Relaxed point defects in Ca3Mg2Sb2Te2 (R-3m)

Each is one defect in a periodic cell, named by the atoms that it adds and removes. Nearby atoms may have rearranged, and its site needn't be the most stable one. Unless it was free, the lattice is the bulk crystal's, which may come from another functional.

One interstitial H atom (Ca21HMg14Sb14Te14, charge +1), loosely relaxed in r2SCAN:
64
Lattice="-11.5064 -3.9859 0 -9.2051 7.9718 0 -2.3013 -1.3286 -14.8774" pbc="T T T"
Te -11.513 -3.997 -13.054
Te -18.393 -0.014 -13.087
Te -13.805 0.021 -13.083
Te -9.205 0.001 -13.076
Te -4.593 -0.007 -13.052
Te -16.125 3.982 -13.09
Te -11.511 3.996 -13.062
Ca -9.212 -2.654 -11.282
Ca -13.807 -2.581 -11.299
Ca -16.105 1.332 -11.285
Ca -11.501 1.333 -11.279
Ca -6.907 1.322 -11.28
Ca -13.878 5.275 -11.298
Ca -9.132 5.271 -11.308
H -11.452 6.525 -11.005
Sb -16.109 -1.309 -9.391
Sb -11.511 -1.312 -9.389
Sb -6.921 -1.336 -9.39
Sb -18.405 2.65 -9.39
Sb -13.815 2.664 -9.383
Sb -9.197 2.663 -9.388
Sb -11.513 6.66 -9.229
Mg -11.425 -3.935 -8.423
Mg -13.804 0.01 -8.426
Mg -9.205 0.007 -8.434
Mg -4.688 0.052 -8.434
Mg -11.501 3.913 -8.402
Mg -16.111 3.987 -8.425
Mg -6.898 3.987 -8.425
Mg -6.926 -1.352 -6.468
Mg -16.095 -1.314 -6.468
Mg -11.515 -1.308 -6.467
Mg -18.401 2.628 -6.464
Mg -9.18 2.645 -6.464
Mg -13.835 2.652 -6.46
Mg -11.502 6.619 -6.102
Sb -11.487 -3.978 -5.529
Sb -13.805 0.006 -5.51
Sb -9.203 -0.004 -5.517
Sb -4.614 0 -5.539
Sb -11.503 3.947 -5.509
Sb -16.12 3.979 -5.511
Sb -6.891 3.972 -5.508
Ca -9.192 -2.651 -3.614
Ca -13.806 -2.615 -3.603
Ca -16.104 1.329 -3.613
Ca -11.504 1.309 -3.606
Ca -6.914 1.329 -3.615
Ca -13.846 5.287 -3.595
Ca -9.164 5.293 -3.598
Te -11.506 6.649 -1.852
Te -11.493 -1.339 -1.814
Te -6.904 -1.324 -1.815
Te -18.409 2.66 -1.817
Te -13.805 2.652 -1.82
Te -9.202 2.656 -1.816
Te -4.605 2.654 -1.821
Ca -13.797 -0.005 -0.016
Ca -9.201 0 -0.001
Ca -4.599 0.003 -0.013
Ca -16.111 3.98 -0.017
Ca -11.511 3.995 -0.024
Ca -6.903 3.982 -0.008
Ca -9.207 7.968 -0.012
